Relaxed structures from a DFT study of MoCl3 adsorbed on Si-terminated hexagonal MoSi2(10-11)

They can include metastable forms and reference structures, such as a clean host or a free molecule. Learned potentials proposed many of the starting structures, and made any amorphous part.

A slab (Cl3Mo19Si42), relaxed in rev-vdW-DF2 with the first 27 atoms held:
64
Lattice="10.3614 0 0 -1.1248 10.3002 0 0 0 22.5" pbc="T T F"
Si 4.466 0.665 6
Si 9.451 2.389 6.018
Si 7.545 4.098 6
Si 2.169 5.822 6.018
Si 0.262 7.532 6
Si 5.248 9.255 6.018
Si 1.502 1.751 6.596
Si 4.58 5.184 6.596
Si 7.659 8.617 6.596
Si 7.383 1.099 7.139
Mo 5.476 2.832 7.148
Si 0.1 4.532 7.139
Mo 8.555 6.265 7.148
Si 3.179 7.965 7.139
Mo 1.273 9.699 7.148
Mo 9.818 0.487 7.717
Mo 2.536 3.92 7.717
Mo 5.614 7.354 7.717
Si 3.408 1.566 8.296
Mo 8.417 3.292 8.287
Si 6.487 4.999 8.296
Mo 1.134 6.726 8.287
Si -0.796 8.433 8.296
Mo 4.213 10.159 8.287
Si 0.491 2.657 8.839
Si 3.57 6.09 8.839
Si 6.649 9.524 8.839
Si 1.386 0.368 9.366
Si 6.374 2.097 9.426
Si 4.466 3.803 9.376
Si 9.434 5.544 9.441
Si 7.539 7.228 9.394
Si 2.162 8.98 9.417
Si 1.452 4.915 10.046
Si 8.765 1.457 10.08
Si 4.582 8.354 10.073
Mo 2.307 2.56 10.512
Mo 5.458 5.976 10.534
Mo 8.513 9.404 10.465
Si 4.27 0.831 10.565
Si 0.059 7.683 10.567
Si 7.315 4.253 10.658
Mo 2.524 7.071 11.106
Mo 6.721 0.194 11.208
Mo 9.775 3.617 11.155
Mo 5.208 3.017 11.613
Mo 1.062 9.91 11.594
Mo 8.426 6.5 11.723
Si 0.288 1.237 11.841
Si 3.215 4.671 11.818
Si 6.461 8.122 11.792
Si 3.454 9.346 12.255
Si 7.62 2.39 12.365
Si 0.644 6.115 12.383
Si 3.179 1.689 12.845
Si 4.472 7.02 12.82
Si -0.941 8.687 12.814
Si 7.639 10.277 12.812
Si 1.434 3.414 12.97
Si 5.449 4.946 13.046
Mo 9.548 4.589 13.486
Cl 7.43 5.838 14.02
Cl 8.167 2.633 14.555
Cl 0.014 5.189 15.621

A slab (Cl3Mo19Si42), relaxed in rev-vdW-DF2 with the first 27 atoms held:
64
Lattice="10.3614 0 0 -1.1248 10.3002 0 0 0 22.5" pbc="T T F"
Si 4.466 0.665 6
Si 9.451 2.389 6.018
Si 7.545 4.098 6
Si 2.169 5.822 6.018
Si 0.262 7.532 6
Si 5.248 9.255 6.018
Si 1.502 1.751 6.596
Si 4.58 5.184 6.596
Si 7.659 8.617 6.596
Si 7.383 1.099 7.139
Mo 5.476 2.832 7.148
Si 0.1 4.532 7.139
Mo 8.555 6.265 7.148
Si 3.179 7.965 7.139
Mo 1.273 9.699 7.148
Mo 9.818 0.487 7.717
Mo 2.536 3.92 7.717
Mo 5.614 7.354 7.717
Si 3.408 1.566 8.296
Mo 8.417 3.292 8.287
Si 6.487 4.999 8.296
Mo 1.134 6.726 8.287
Si -0.796 8.433 8.296
Mo 4.213 10.159 8.287
Si 0.491 2.657 8.839
Si 3.57 6.09 8.839
Si 6.649 9.524 8.839
Si 1.387 0.37 9.376
Si 6.355 2.111 9.441
Si 4.46 3.795 9.394
Si 9.445 5.547 9.417
Si 7.544 7.235 9.366
Si 2.171 8.964 9.426
Si 8.734 1.482 10.046
Si 1.503 4.921 10.073
Si 4.562 8.324 10.08
Mo 2.379 2.543 10.534
Mo 5.435 5.971 10.465
Mo 8.464 9.427 10.512
Si 7.342 4.25 10.567
Si 0.066 7.699 10.565
Si 4.237 0.821 10.658
Mo 9.808 3.638 11.105
Mo 6.696 0.184 11.154
Mo 2.517 7.061 11.207
Mo 8.345 6.478 11.595
Mo 1.006 9.885 11.613
Mo 5.347 3.068 11.723
Si 0.137 1.239 11.818
Si 3.382 4.689 11.792
Si 6.445 8.104 11.841
Si 0.375 5.913 12.255
Si 7.929 2.683 12.384
Si 3.416 9.257 12.363
Si 1.395 3.587 12.821
Si 6.342 5.255 12.814
Si 4.558 6.843 12.813
Si 9.339 8.556 12.845
Si 2.372 1.513 13.047
Si 7.593 10.278 12.968
Mo 6.471 1.155 13.483
Cl 4.354 2.405 14.018
Cl 3.96 9.498 14.551
Cl 7.299 1.743 15.623

A slab (Cl3Mo19Si42), relaxed in rev-vdW-DF2 with the first 27 atoms held:
64
Lattice="10.3614 0 0 -1.1248 10.3002 0 0 0 22.5" pbc="T T F"
Si 4.466 0.665 6
Si 9.451 2.389 6.018
Si 7.545 4.098 6
Si 2.169 5.822 6.018
Si 0.262 7.532 6
Si 5.248 9.255 6.018
Si 1.502 1.751 6.596
Si 4.58 5.184 6.596
Si 7.659 8.617 6.596
Si 7.383 1.099 7.139
Mo 5.476 2.832 7.148
Si 0.1 4.532 7.139
Mo 8.555 6.265 7.148
Si 3.179 7.965 7.139
Mo 1.273 9.699 7.148
Mo 9.818 0.487 7.717
Mo 2.536 3.92 7.717
Mo 5.614 7.354 7.717
Si 3.408 1.566 8.296
Mo 8.417 3.292 8.287
Si 6.487 4.999 8.296
Mo 1.134 6.726 8.287
Si -0.796 8.433 8.296
Mo 4.213 10.159 8.287
Si 0.491 2.657 8.839
Si 3.57 6.09 8.839
Si 6.649 9.524 8.839
Si 1.38 0.361 9.395
Si 6.365 2.112 9.423
Si 4.465 3.801 9.364
Si 9.449 5.524 9.427
Si 7.542 7.239 9.379
Si 2.158 8.984 9.443
Si 8.78 1.494 10.086
Si 1.468 4.881 10.08
Si 4.521 8.363 10.064
Mo 2.357 2.537 10.468
Mo 5.38 5.995 10.512
Mo 8.532 9.415 10.54
Si 4.274 0.797 10.571
Si 7.348 4.272 10.574
Si 0.017 7.682 10.615
Mo 6.724 0.213 11.132
Mo 2.455 7.038 11.131
Mo 9.801 3.63 11.221
Mo 5.266 3.058 11.595
Mo 8.294 6.458 11.623
Mo 1.159 9.937 11.702
Si 0.317 1.253 11.79
Si 3.359 4.669 11.835
Si 6.302 8.128 11.815
Si 7.651 2.496 12.271
Si 0.357 5.855 12.369
Si 3.743 9.739 12.634
Si 8.693 0.17 12.835
Si 3.268 1.815 12.8
Si 1.494 3.421 12.828
Si 6.253 5.146 12.855
Si 4.516 6.881 12.945
Si 8.548 8.392 13.047
Mo 2.258 7.963 13.365
Cl 0.202 9.261 14.019
Cl 1.039 6.1 14.627
Cl 3.639 9.722 14.935

A slab (Cl3Mo19Si42), relaxed in rev-vdW-DF2 with the first 27 atoms held:
64
Lattice="10.3614 0 0 -1.1248 10.3002 0 0 0 22.5" pbc="T T F"
Si 4.466 0.665 6
Si 9.451 2.389 6.018
Si 7.545 4.098 6
Si 2.169 5.822 6.018
Si 0.262 7.532 6
Si 5.248 9.255 6.018
Si 1.502 1.751 6.596
Si 4.58 5.184 6.596
Si 7.659 8.617 6.596
Si 7.383 1.099 7.139
Mo 5.476 2.832 7.148
Si 0.1 4.532 7.139
Mo 8.555 6.265 7.148
Si 3.179 7.965 7.139
Mo 1.273 9.699 7.148
Mo 9.818 0.487 7.717
Mo 2.536 3.92 7.717
Mo 5.614 7.354 7.717
Si 3.408 1.566 8.296
Mo 8.417 3.292 8.287
Si 6.487 4.999 8.296
Mo 1.134 6.726 8.287
Si -0.796 8.433 8.296
Mo 4.213 10.159 8.287
Si 0.491 2.657 8.839
Si 3.57 6.09 8.839
Si 6.649 9.524 8.839
Si 1.384 0.374 9.386
Si 6.371 2.099 9.415
Si 4.465 3.8 9.379
Si 9.458 5.55 9.429
Si 7.551 7.235 9.368
Si 2.148 8.971 9.415
Si 8.773 1.463 10.049
Si 1.478 4.904 10.099
Si 4.557 8.333 10.066
Si 4.317 0.799 10.517
Si 7.377 4.262 10.536
Mo 5.408 5.977 10.524
Mo 8.51 9.408 10.455
Mo 2.323 2.545 10.573
Si 0.072 7.679 10.61
Mo 9.778 3.621 11.142
Mo 2.494 7.061 11.081
Mo 6.734 0.164 11.179
Mo 5.311 3.011 11.594
Mo 8.345 6.503 11.619
Mo 1.064 9.914 11.619
Si 0.275 1.244 11.786
Si 6.466 8.114 11.815
Si 3.467 4.69 11.871
Si 7.724 2.393 12.21
Si 3.485 9.22 12.238
Si 0.35 5.86 12.386
Si 3.493 1.546 12.709
Si 6.484 5.05 12.755
Si 4.346 6.902 12.843
Si 9.389 8.608 12.819
Si 7.65 10.272 12.814
Si 1.35 3.636 12.861
Mo 2.413 5.803 13.9
Cl 0.913 2.532 14.631
Cl 1.668 7.72 14.95
Cl 3.532 4.513 15.416
